Relaxed point defects in Cd2ZnTe2Se (Cmc21)

Each is one defect in a periodic cell, named by the atoms that it adds and removes. Nearby atoms may have rearranged, and its site needn't be the most stable one. Unless it was free, the lattice is the bulk crystal's, which may come from another functional.

Na in place of one Cd atom (Cd15NaSe8Te16Zn8, charge +1), loosely relaxed in r2SCAN:
48
Lattice="0 -7.6351 7.1929 0 -7.6351 -7.1929 13.3717 0 0" pbc="T T T"
Te 2.775 -8.387 -6.364
Zn 6.796 -8.796 -3.739
Zn 13.234 -4.874 -3.735
Cd 8.755 -5.177 -3.589
Cd 11.343 -9.014 -3.525
Cd 2.239 -8.877 -3.542
Cd 4.534 -5.362 -3.523
Te 4.687 -10.161 -2.834
Te 8.857 -10.136 -2.812
Te 11.224 -6.285 -2.814
Se 0.127 -10.324 -2.688
Te 1.968 -6.206 -2.727
Se 6.711 -6.602 -2.623
Na 1.493 -13.523 -0.306
Zn 12.949 -2.902 -0.349
Zn 13.266 -10.318 -0.206
Zn 6.738 -6.519 -0.159
Zn 6.649 -14.374 -0.136
Cd 4.583 -9.616 -0.135
Cd 11.033 -13.821 -0.002
Cd 8.81 -10.092 -0.007
Cd 11.261 -6.22 -0.002
Cd 4.85 -2.535 -0.046
Cd 9.002 -2.523 -0.041
Cd 2.104 -6.334 0.097
Te 11.26 -8.896 0.738
Te 8.521 -12.787 0.789
Te 2.045 -9.105 0.798
Te 4.623 -5.204 0.758
Te 8.786 -5.185 0.807
Te 11.393 -1.255 0.828
Te 4.285 -13.619 0.859
Se 0.022 -4.858 0.93
Se 6.74 -8.712 0.993
Se 6.934 -1.245 0.976
Se 12.922 -12.354 1.071
Zn 0.013 -4.893 3.421
Cd 11.304 -8.922 3.545
Zn 6.712 -8.787 3.484
Cd 2.216 -9.015 3.648
Cd 4.635 -5.27 3.596
Cd 8.787 -5.218 3.627
Te 2.112 -6.291 4.125
Te 4.663 -10.235 4.305
Te 8.849 -10.089 4.341
Te 11.308 -6.232 4.384
Se 0.015 -10.298 4.521
Se 6.703 -6.603 4.586

Na in place of one Cd atom (Cd31NaSe16Te32Zn16, charge -1), relaxed in r2SCAN:
96
Lattice="0 -15.2702 0 -13.3717 -7.6351 0 0 -7.6351 -14.3859" pbc="T T T"
Cd -8.76 -25.393 -14.367
Cd -4.584 -25.364 -14.37
Cd -11.275 -21.566 -14.37
Cd -2.1 -21.539 -14.364
Cd -8.795 -17.751 -14.37
Cd -4.599 -17.741 -14.373
Na -11.361 -29.132 -14.281
Te -11.286 -24.291 -13.623
Te -8.774 -20.482 -13.615
Te -4.619 -20.462 -13.618
Te -11.278 -16.723 -13.628
Te -2.122 -16.61 -13.616
Te -8.699 -12.804 -13.622
Te -4.566 -12.814 -13.616
Te -2.075 -9.01 -13.627
Se -6.673 -23.999 -13.425
Se -0.15 -20.109 -13.357
Se -6.688 -16.37 -13.435
Se -0.006 -12.592 -13.419
Zn -6.688 -16.375 -10.951
Zn -6.693 -24.009 -10.944
Zn -0.052 -20.166 -10.926
Zn 0 -12.559 -10.938
Cd -11.285 -24.264 -10.797
Cd -4.593 -20.451 -10.794
Cd -8.792 -20.438 -10.788
Cd -11.285 -16.642 -10.839
Cd -2.103 -16.627 -10.792
Cd -8.775 -12.807 -10.833
Cd -4.605 -12.817 -10.792
Cd -2.099 -8.997 -10.802
Te -8.784 -25.351 -10.017
Te -2.112 -21.551 -9.991
Te -11.283 -21.54 -10.005
Te -8.777 -17.713 -10.017
Te -4.597 -17.726 -10.018
Te -11.297 -13.897 -10.041
Te -2.1 -13.901 -10.018
Te -4.601 -10.089 -10.019
Se -6.692 -21.804 -9.837
Se -0.012 -17.969 -9.812
Se -6.693 -14.177 -9.825
Se -0.01 -10.352 -9.833
Zn -6.69 -21.804 -7.353
Zn -0.004 -10.35 -7.356
Zn -0.002 -17.98 -7.337
Zn -6.69 -14.171 -7.345
Cd -11.276 -21.554 -7.165
Cd -8.785 -17.735 -7.193
Cd -4.593 -17.733 -7.188
Cd -11.28 -13.92 -7.217
Cd -2.103 -13.916 -7.194
Cd -8.789 -10.099 -7.194
Cd -4.594 -10.099 -7.19
Cd -2.104 -6.283 -7.171
Te -11.284 -24.284 -6.422
Te -8.769 -20.454 -6.432
Te -4.603 -20.455 -6.416
Te -11.287 -16.639 -6.416
Te -2.098 -16.637 -6.408
Te -8.784 -12.825 -6.422
Te -4.603 -12.823 -6.417
Te -2.095 -9.008 -6.413
Se -0.015 -12.548 -6.26
Se -6.689 -16.372 -6.233
Se -6.689 -8.736 -6.237
Se 0.001 -4.921 -6.239
Zn -13.337 -20.209 -3.766
Zn -6.694 -16.381 -3.744
Zn -13.368 -12.555 -3.749
Zn -6.692 -8.741 -3.744
Cd -8.819 -20.467 -3.587
Cd -11.286 -16.644 -3.579
Cd -2.093 -16.622 -3.571
Cd -8.788 -12.809 -3.588
Cd -4.584 -12.822 -3.582
Cd -11.283 -8.954 -3.579
Cd -2.096 -9.003 -3.58
Cd -4.601 -5.178 -3.583
Te -11.29 -21.53 -2.846
Te -8.777 -17.723 -2.829
Te -4.598 -17.719 -2.82
Te -11.285 -13.911 -2.822
Te -2.083 -13.896 -2.822
Te -8.779 -10.089 -2.83
Te -4.601 -10.093 -2.824
Te -2.089 -6.267 -2.842
Se -6.69 -14.174 -2.641
Se -0.011 -10.367 -2.632
Se -6.689 -6.536 -2.64
Se 0 -2.725 -2.636
Zn -6.691 -14.176 -0.151
Zn -13.336 -10.388 -0.138
Zn -0.046 -10.356 -0.132
Zn -6.669 -6.512 -0.142
Cd -2.095 -6.272 -0.003

One Te vacancy (Cd24Se12Te23Zn12), relaxed in HSE06+D3(BJ):
71
Lattice="13.1599 0 0 0 0 14.2239 -6.5799 -11.2712 -7.112" pbc="T T T"
Zn 6.195 -8.359 -3.882
Cd 1.999 -8.864 -3.549
Cd -2.623 -9.255 -3.209
Te 4.522 -9.946 -2.761
Te -2.117 -6.386 -2.817
Te 2.083 -6.182 -2.777
Se -0.1 -10.149 -2.613
Se 6.644 -6.391 -2.617
Cd -4.311 -10.077 -0.757
Zn 0.017 -10.212 -0.162
Zn 6.606 -6.504 -0.129
Zn 0.047 -2.642 -0.109
Cd -2.04 -6.188 -0.039
Cd 2.051 -6.223 0.016
Cd 8.611 -2.479 -0.006
Cd 4.584 -9.953 0.062
Cd 4.432 -2.419 0.087
Te -2.114 -8.905 0.667
Te 11.071 -1.355 0.724
Te 2.093 -8.902 0.788
Se 6.816 -8.756 0.75
Te 4.526 -5.148 0.75
Te 8.666 -5.14 0.795
Se 0.007 -4.847 0.962
Te 2.042 -1.303 1.047
Se 6.567 -1.131 0.964
Zn 6.647 -8.598 3.233
Zn 0.081 -4.724 3.43
Zn 6.606 -1.074 3.433
Cd -2.08 -8.8 3.462
Cd 4.525 -5.022 3.536
Cd 11.17 -1.361 3.503
Cd 2.024 -8.816 3.582
Cd 8.699 -5.058 3.591
Cd 2.201 -0.664 3.893
Te 4.543 -9.866 4.245
Te -4.503 -9.906 4.31
Te 8.702 -2.368 4.339
Te 4.494 -2.34 4.329
Se 6.592 -6.423 4.422
Te -1.986 -6.134 4.354
Te 2.099 -6.132 4.352
Se -0.056 -10.13 4.548
Se 0.171 -2.49 4.476
Zn 6.577 -6.447 6.886
Zn 0.012 -2.684 6.919
Zn -0.095 -10.193 7.035
Cd 4.502 -9.953 7.034
Cd -4.442 -10.024 7.068
Cd 2.041 -6.208 7.143
Cd 4.536 -2.483 7.11
Cd 8.644 -2.423 7.13
Cd -2.06 -6.298 7.158
Te 8.645 -5.125 7.832
Te 2.083 -1.291 7.774
Te 2.048 -8.901 7.881
Te 4.519 -5.153 7.906
Te 11.11 -1.377 7.906
Se 6.598 -8.641 8.002
Se -0.023 -4.859 8.069
Se 6.571 -1.109 8.094
Te -2.136 -8.921 8.159
Zn -0.045 -4.929 10.536
Cd 8.73 -5.052 10.616
Cd 2.029 -1.297 10.571
Zn 6.551 -1.053 10.559
Cd 4.531 -5.025 10.702
Cd 11.132 -1.315 10.702
Te 8.65 -2.39 11.434
Te 4.459 -2.363 11.496
Se 0.027 -2.707 11.633

One Se vacancy (Cd24Se11Te24Zn12), relaxed in HSE06+D3(BJ):
71
Lattice="13.1599 0 0 0 0 14.2239 -6.5799 -11.2712 -7.112" pbc="T T T"
Cd -2.017 -8.781 -3.65
Cd 2.017 -8.781 -3.65
Zn 6.58 -8.603 -3.113
Te -4.447 -9.955 -2.815
Te 4.447 -9.955 -2.815
Te -2.059 -6.149 -2.767
Te 2.059 -6.149 -2.767
Se 0 -10.158 -2.645
Se 6.58 -6.299 -2.575
Zn 0 -10.232 -0.178
Zn 6.58 -6.34 -0.104
Zn 0 -2.584 -0.119
Cd -4.482 -10.019 -0.005
Cd 4.482 -10.019 -0.005
Cd -2.056 -6.206 0.028
Cd 2.056 -6.206 0.028
Cd 4.445 -2.355 -0.014
Cd 8.715 -2.355 -0.014
Te 2.022 -1.1 0.684
Te 11.138 -1.1 0.684
Te -2.057 -8.895 0.785
Te 2.057 -8.895 0.785
Se 6.58 -8.62 0.831
Te 4.479 -5.045 0.798
Te 8.681 -5.045 0.798
Se 0 -4.802 0.932
Se 6.58 -1.107 0.932
Zn 6.58 -8.619 3.27
Zn 0 -4.829 3.385
Cd 2.051 -1.373 3.444
Cd 11.109 -1.373 3.444
Zn 6.58 -1.085 3.388
Cd -2.083 -8.826 3.582
Cd 2.083 -8.826 3.582
Cd 4.535 -5.093 3.591
Cd 8.625 -5.093 3.591
Te -2.061 -6.143 4.339
Te 2.061 -6.143 4.339
Te 4.5 -2.398 4.326
Te 8.66 -2.398 4.326
Te -4.545 -9.877 4.358
Te 4.545 -9.877 4.358
Se 0 -10.17 4.491
Se 6.58 -6.49 4.488
Se 0 -2.645 4.491
Zn 0 -10.191 6.953
Zn 6.58 -6.979 6.954
Zn 0 -2.685 6.959
Cd -2.044 -6.256 7.133
Cd 2.044 -6.256 7.133
Cd 4.549 -2.606 7.115
Cd 8.611 -2.606 7.115
Cd -5.055 -9.539 7.172
Cd 5.055 -9.539 7.172
Te -2.215 -8.952 7.809
Te 2.215 -8.952 7.809
Te 4.603 -5.34 7.834
Te 8.557 -5.34 7.834
Te 2.112 -1.432 7.896
Te 11.048 -1.432 7.896
Se 6.58 -1.165 8.022
Se 0 -4.88 8.06
Zn 0 -4.811 10.518
Zn 6.58 -1.076 10.484
Cd 4.47 -5.059 10.599
Cd 8.69 -5.059 10.599
Cd 2.044 -1.272 10.691
Cd 11.116 -1.272 10.691
Te 4.503 -2.396 11.414
Te 8.657 -2.396 11.414
Se 0 -2.643 11.628

Sb in place of one Te atom (Cd16SbSe8Te15Zn8, charge +1), relaxed in r2SCAN:
48
Lattice="0 -7.6351 7.1929 0 -7.6351 -7.1929 13.3717 0 0" pbc="T T T"
Zn 0.214 -4.531 -3.994
Zn 6.672 -8.777 -3.78
Cd 4.888 -4.963 -3.717
Cd 8.47 -4.982 -3.699
Cd 11.339 -9.074 -3.583
Cd 2.043 -8.973 -3.611
Te 4.569 -10.051 -2.838
Te 8.787 -10.045 -2.834
Se 0.025 -10.439 -2.653
Sb 1.498 -6.39 -2.737
Te 11.924 -6.397 -2.746
Se 6.667 -6.575 -2.613
Zn 6.677 -14.197 -0.165
Zn 0.013 -10.314 -0.213
Zn 6.675 -6.539 -0.09
Zn 13.367 -2.737 -0.113
Cd 2.055 -13.997 0.008
Cd 11.289 -13.972 0.021
Cd 4.568 -10.101 -0.013
Cd 8.773 -10.107 -0.009
Cd 2.026 -6.278 -0.013
Cd 11.341 -6.315 0.056
Cd 4.599 -2.523 0.054
Cd 8.783 -2.495 0.054
Te 4.562 -12.857 0.749
Te 8.809 -5.229 0.719
Te 8.785 -12.851 0.762
Se 13.369 -12.52 0.838
Te 2.088 -9.02 0.784
Te 11.272 -9.044 0.763
Te 4.558 -5.238 0.756
Te 2.1 -1.423 0.76
Te 11.275 -1.395 0.792
Se 6.683 -1.117 0.945
Se 6.678 -8.764 0.959
Se 13.359 -4.904 1.033
Zn 6.673 -8.705 3.441
Zn 13.368 -4.982 3.483
Cd 2.069 -8.929 3.584
Cd 11.252 -8.918 3.561
Cd 4.584 -5.135 3.586
Cd 8.772 -5.134 3.562
Te 4.566 -10.03 4.406
Te 8.78 -10.037 4.404
Te 2.121 -6.252 4.389
Te 11.235 -6.245 4.396
Se 6.683 -6.505 4.542
Se 13.335 -10.218 4.576

Sb in place of one Te atom (Cd16SbSe8Te15Zn8, charge +3), relaxed in r2SCAN:
48
Lattice="0 -7.6351 7.1929 0 -7.6351 -7.1929 13.3717 0 0" pbc="T T T"
Zn 12.841 -4.65 -3.972
Cd 2.021 -9.563 -3.869
Zn 6.786 -8.862 -3.856
Cd 11.188 -8.947 -3.7
Cd 8.758 -5.024 -3.679
Cd 4.337 -4.904 -3.744
Te 4.59 -10.121 -2.97
Te 8.792 -10.137 -2.829
Te 11.21 -6.257 -2.832
Se 13.246 -10.284 -2.645
Se 6.893 -6.729 -2.517
Sb 4.357 -6.863 -1.778
Zn 6.635 -14.161 -0.176
Zn 13.258 -10.275 -0.17
Zn 13.294 -2.653 -0.219
Cd 4.567 -10.078 -0.09
Cd 4.528 -2.354 -0.092
Cd 11.212 -13.903 -0.009
Cd 2.047 -13.842 -0.049
Cd 8.777 -10.138 -0.017
Zn 7.079 -6.704 -0.026
Cd 11.241 -6.259 -0.005
Cd 8.726 -2.387 -0.04
Te 2.05 -8.963 0.616
Te 4.633 -5.144 0.59
Te 4.523 -12.785 0.704
Te 8.713 -12.837 0.738
Te 2.02 -1.299 0.655
Te 11.23 -1.339 0.711
Te 11.216 -8.955 0.754
Te 8.826 -5.073 0.828
Se 13.313 -12.494 0.881
Cd 2.023 -6.207 0.913
Se 6.621 -1.08 0.91
Se 6.669 -8.825 0.967
Se 13.241 -4.796 0.979
Zn 6.684 -8.71 3.421
Cd 2.018 -8.955 3.458
Zn 13.175 -4.836 3.463
Cd 11.254 -8.966 3.572
Cd 8.792 -5.194 3.635
Cd 4.57 -5.28 3.655
Te 4.517 -9.919 4.306
Te 1.988 -6.211 4.265
Te 8.743 -10.02 4.356
Te 11.248 -6.293 4.385
Se 0.006 -10.348 4.497
Se 6.678 -6.533 4.539

Sb in place of one Te atom (Cd16SbSe8Te15Zn8, charge +2, atomic moments summing to 0.5 μB), loosely relaxed in r2SCAN:
48
Lattice="0 -7.6351 7.1929 0 -7.6351 -7.1929 13.3717 0 0" pbc="T T T"
Zn 13.31 -4.567 -3.966
Zn 6.674 -8.765 -3.814
Cd 2.02 -9.088 -3.689
Cd 8.487 -4.974 -3.709
Cd 5.002 -4.927 -3.734
Cd 11.285 -9.165 -3.617
Te 4.562 -10.022 -2.858
Te 8.75 -10.065 -2.826
Te 11.866 -6.478 -2.681
Se 13.365 -10.458 -2.631
Sb 1.351 -6.563 -2.621
Se 6.708 -6.583 -2.624
Zn 6.68 -14.164 -0.182
Zn 0.008 -10.31 -0.191
Zn 6.684 -6.554 -0.114
Zn 13.358 -2.727 -0.112
Cd 2.096 -13.993 -0.001
Cd 11.3 -13.971 0.023
Cd 4.59 -10.08 -0.039
Cd 8.765 -10.11 -0.001
Cd 4.626 -2.494 0.027
Cd 8.776 -2.476 0.044
Cd 2.04 -6.168 0.101
Cd 11.283 -6.291 0.168
Te 4.57 -12.823 0.749
Te 2.088 -8.964 0.704
Te 4.586 -5.209 0.736
Te 8.771 -5.2 0.742
Te 2.106 -1.421 0.715
Te 8.805 -12.85 0.756
Te 11.268 -9.04 0.763
Te 11.275 -1.388 0.78
Se 0.02 -12.53 0.879
Se 6.687 -1.086 0.923
Se 6.681 -8.755 0.958
Se 13.325 -4.874 1.065
Zn 6.673 -8.696 3.438
Cd 2.075 -8.901 3.534
Zn 13.352 -5.01 3.519
Cd 11.261 -8.951 3.566
Cd 8.775 -5.151 3.584
Cd 4.594 -5.114 3.577
Te 4.554 -10.018 4.384
Te 8.78 -10.034 4.403
Te 11.236 -6.281 4.406
Te 2.129 -6.245 4.385
Se 6.673 -6.5 4.537
Se 0.005 -10.252 4.571

Sb in place of one Te atom (Cd32SbSe16Te31Zn16, charge -1), relaxed in r2SCAN:
96
Lattice="0 -15.2702 0 -13.3717 -7.6351 0 0 -7.6351 -14.3859" pbc="T T T"
Cd -11.274 -29.185 -14.354
Cd -8.786 -25.372 -14.377
Cd -4.595 -25.361 -14.376
Cd -11.285 -21.549 -14.383
Cd -2.095 -21.539 -14.382
Cd -8.793 -17.725 -14.382
Cd -4.6 -17.728 -14.378
Cd -2.101 -13.911 -14.378
Te -11.293 -24.272 -13.61
Te -8.782 -20.455 -13.617
Te -4.607 -20.454 -13.619
Te -11.29 -16.652 -13.625
Te -2.1 -16.632 -13.614
Te -8.766 -12.814 -13.617
Te -4.603 -12.819 -13.619
Te -2.095 -8.994 -13.609
Se -6.691 -23.996 -13.431
Se -0.016 -20.174 -13.449
Se -6.693 -16.362 -13.43
Se -0.009 -12.547 -13.433
Zn -13.298 -27.836 -10.934
Zn -6.706 -23.994 -10.94
Zn -6.713 -16.362 -10.934
Zn -0.015 -12.546 -10.942
Cd -11.284 -24.276 -10.765
Cd -8.789 -20.435 -10.778
Cd -4.602 -20.445 -10.778
Cd -2.114 -16.614 -10.777
Cd -11.317 -16.511 -10.758
Cd -4.604 -12.797 -10.783
Cd -2.091 -8.966 -10.764
Cd -8.883 -12.87 -10.741
Te -8.769 -25.351 -10.042
Te -11.295 -21.535 -10.028
Te -2.103 -21.507 -10.039
Te -8.8 -17.716 -10.041
Te -4.612 -17.713 -10.029
Sb -11.305 -13.889 -10.031
Te -2.103 -13.89 -10.027
Te -4.602 -10.067 -10.03
Se -6.697 -21.794 -9.832
Se -0.033 -17.962 -9.837
Se -6.68 -14.155 -9.84
Se -0.015 -10.363 -9.837
Zn -6.699 -21.798 -7.351
Zn -0.016 -17.989 -7.359
Zn -6.709 -14.157 -7.359
Zn 0.001 -10.347 -7.356
Cd -11.312 -13.901 -7.31
Cd -11.283 -21.552 -7.197
Cd -8.806 -17.721 -7.217
Cd -4.6 -17.732 -7.201
Cd -2.105 -13.911 -7.197
Cd -8.787 -10.116 -7.219
Cd -4.595 -10.095 -7.202
Cd -2.087 -6.265 -7.219
Te -11.288 -24.278 -6.429
Te -4.601 -20.457 -6.429
Te -8.785 -20.449 -6.423
Te -11.293 -16.631 -6.417
Te -2.105 -16.632 -6.425
Te -8.791 -12.824 -6.414
Te -4.603 -12.819 -6.427
Te -2.097 -8.993 -6.433
Se -6.698 -16.368 -6.252
Se -6.696 -8.736 -6.253
Se -0.009 -12.555 -6.245
Se -0.018 -4.906 -6.223
Zn -6.701 -16.365 -3.767
Zn -0.008 -12.548 -3.76
Zn -6.698 -8.734 -3.77
Zn -0.018 -4.908 -3.76
Cd -8.794 -20.438 -3.59
Cd -11.285 -16.626 -3.604
Cd -2.107 -16.621 -3.597
Cd -8.785 -12.804 -3.599
Cd -4.6 -12.806 -3.599
Cd -11.285 -8.984 -3.595
Cd -2.104 -8.986 -3.602
Cd -4.597 -5.169 -3.601
Te -11.294 -21.528 -2.819
Te -8.779 -17.707 -2.826
Te -4.609 -17.712 -2.828
Te -11.296 -13.892 -2.824
Te -2.098 -13.893 -2.833
Te -8.779 -10.073 -2.829
Te -4.607 -10.078 -2.829
Te -2.098 -6.26 -2.823
Se -6.691 -6.534 -2.654
Se -6.691 -14.169 -2.641
Se -0.013 -10.346 -2.646
Se -0.014 -2.709 -2.644
Zn -6.695 -14.162 -0.156
Zn -0.012 -10.348 -0.16
Zn -6.703 -6.524 -0.163
Zn -0.004 -2.706 -0.157

Sb in place of one Te atom (Cd32SbSe16Te31Zn16, atomic moments summing to 0.6 μB), relaxed in r2SCAN:
96
Lattice="0 -15.2702 0 -13.3717 -7.6351 0 0 -7.6351 -14.3859" pbc="T T T"
Cd -11.281 -29.175 -14.372
Cd -4.583 -25.371 -14.373
Cd -11.27 -21.555 -14.378
Cd -2.084 -21.542 -14.378
Cd -8.774 -17.732 -14.381
Cd -4.578 -17.742 -14.381
Cd -2.085 -13.911 -14.374
Te -8.751 -12.826 -13.659
Te -11.276 -24.279 -13.605
Te -8.769 -20.456 -13.614
Te -4.592 -20.464 -13.606
Te -11.265 -16.627 -13.584
Te -2.086 -16.632 -13.61
Te -4.591 -12.827 -13.615
Te -2.085 -8.997 -13.605
Se -6.681 -24.008 -13.424
Se -13.358 -20.18 -13.422
Se -0.004 -20.171 -13.438
Se -6.673 -16.377 -13.432
Zn -13.292 -27.78 -10.937
Zn -6.686 -24.05 -10.938
Zn -13.344 -20.167 -10.937
Zn -6.652 -16.392 -10.946
Cd -11.275 -24.271 -10.771
Cd -8.766 -20.474 -10.785
Cd -4.57 -20.473 -10.773
Cd -2.102 -16.597 -10.781
Cd -8.78 -12.917 -10.846
Cd -4.579 -12.809 -10.787
Cd -2.071 -8.977 -10.772
Cd -11.176 -16.599 -10.743
Te -8.788 -25.428 -10.03
Te -11.27 -21.54 -10.008
Te -2.049 -21.525 -10.02
Te -8.722 -17.753 -10.001
Te -4.575 -17.738 -10.012
Sb -11.296 -13.856 -10.002
Te -2.072 -13.868 -10.009
Te -4.579 -10.087 -10.015
Se -6.682 -21.845 -9.829
Se -13.327 -17.956 -9.829
Se -0.021 -17.945 -9.82
Se -6.658 -14.189 -9.839
Zn -6.709 -14.175 -7.351
Zn -6.694 -21.826 -7.342
Zn -13.358 -17.985 -7.343
Zn -0.015 -17.984 -7.334
Cd -11.357 -13.959 -7.252
Cd -11.279 -21.559 -7.174
Cd -8.782 -17.743 -7.169
Cd -4.589 -17.742 -7.181
Cd -2.108 -13.918 -7.178
Cd -8.792 -10.137 -7.192
Cd -4.584 -10.107 -7.183
Cd -2.09 -6.276 -7.189
Te -11.282 -24.285 -6.418
Te -8.776 -20.469 -6.414
Te -4.604 -20.471 -6.427
Te -11.277 -16.658 -6.388
Te -2.099 -16.636 -6.405
Te -8.816 -12.858 -6.438
Te -4.615 -12.83 -6.42
Te -2.085 -9.004 -6.424
Se -6.683 -16.377 -6.238
Se -0.007 -12.558 -6.24
Se -6.697 -8.763 -6.247
Se -0.019 -4.907 -6.205
Zn -13.368 -20.189 -3.753
Zn -6.679 -16.379 -3.752
Zn -6.686 -8.755 -3.761
Zn -0.015 -4.909 -3.733
Cd -8.784 -20.456 -3.582
Cd -11.276 -16.636 -3.569
Cd -2.094 -16.627 -3.572
Cd -8.791 -12.83 -3.609
Cd -4.59 -12.821 -3.589
Cd -11.27 -8.999 -3.588
Cd -2.094 -8.997 -3.592
Cd -4.585 -5.182 -3.595
Te -11.286 -21.544 -2.82
Te -8.765 -17.725 -2.827
Te -4.594 -17.728 -2.818
Te -11.293 -13.903 -2.82
Te -2.085 -13.899 -2.825
Te -8.771 -10.1 -2.829
Te -4.594 -10.094 -2.825
Te -2.091 -6.273 -2.816
Se -6.679 -6.551 -2.658
Se -6.69 -14.177 -2.642
Se -0.004 -10.356 -2.635
Se -13.366 -10.344 -2.618
Zn -13.369 -17.98 -0.154
Zn -6.678 -14.169 -0.156
Zn -6.665 -6.549 -0.177
Zn -13.362 -10.335 -0.134
Cd -8.775 -17.728 0.001

One Se vacancy (Cd24Se11Te24Zn12), relaxed in r2SCAN+rVV10:
71
Lattice="13.2825 0 0 13.2825 0 14.315 -6.6413 -11.3909 -7.1575" pbc="T T T"
Cd -2.031 -8.903 -3.684
Cd 2.031 -8.903 -3.684
Zn 6.641 -8.714 -3.013
Te 4.491 -10.068 -2.82
Te 8.792 -10.068 -2.82
Te -2.06 -6.235 -2.801
Te 2.06 -6.235 -2.801
Se 0 -10.29 -2.66
Se 6.641 -6.387 -2.573
Zn 0 -10.325 -0.178
Zn 6.641 -6.387 -0.095
Zn 0 -2.595 -0.114
Cd 4.516 -10.093 0.023
Cd 8.767 -10.093 0.023
Cd 2.071 -6.236 0.027
Cd 11.211 -6.236 0.027
Cd 4.489 -2.342 0
Cd 8.794 -2.342 0
Te 2.024 -1.099 0.689
Te 11.258 -1.099 0.689
Te 2.056 -8.961 0.784
Te 11.227 -8.961 0.784
Se 6.641 -8.682 0.837
Te 4.53 -5.078 0.789
Te 8.753 -5.078 0.789
Se 13.283 -4.826 0.94
Se 6.641 -1.084 0.945
Zn 6.641 -8.718 3.292
Zn 13.283 -4.895 3.408
Zn 6.641 -1.108 3.415
Cd 11.217 -1.4 3.48
Cd 15.348 -1.4 3.48
Cd 11.194 -8.943 3.615
Cd 15.371 -8.943 3.615
Cd 4.562 -5.172 3.613
Cd 8.721 -5.172 3.613
Te 4.593 -10.006 4.349
Te 8.69 -10.006 4.349
Te 4.553 -2.441 4.342
Te 8.729 -2.441 4.342
Te 11.22 -6.228 4.365
Te 15.345 -6.228 4.365
Se 13.283 -10.309 4.526
Se 6.641 -6.57 4.494
Se 13.283 -2.7 4.514
Zn 13.283 -10.273 7.007
Zn 6.641 -7.055 6.974
Zn 13.283 -2.711 6.997
Cd 8.141 -9.616 7.169
Cd 18.425 -9.616 7.169
Cd 11.215 -6.308 7.201
Cd 15.35 -6.308 7.201
Cd 8.69 -2.6 7.167
Cd 17.875 -2.6 7.167
Te 11.044 -9.038 7.841
Te 15.521 -9.038 7.841
Te 8.62 -5.381 7.874
Te 17.945 -5.381 7.874
Te 11.171 -1.43 7.929
Te 15.394 -1.43 7.929
Se 13.283 -4.912 8.11
Se 19.924 -1.149 8.08
Zn 13.283 -4.871 10.583
Zn 19.924 -1.107 10.56
Cd 17.795 -5.152 10.674
Cd 22.053 -5.152 10.674
Cd 11.215 -1.331 10.761
Cd 15.35 -1.331 10.761
Te 17.842 -2.449 11.484
Te 22.005 -2.449 11.484
Se 13.283 -2.696 11.707
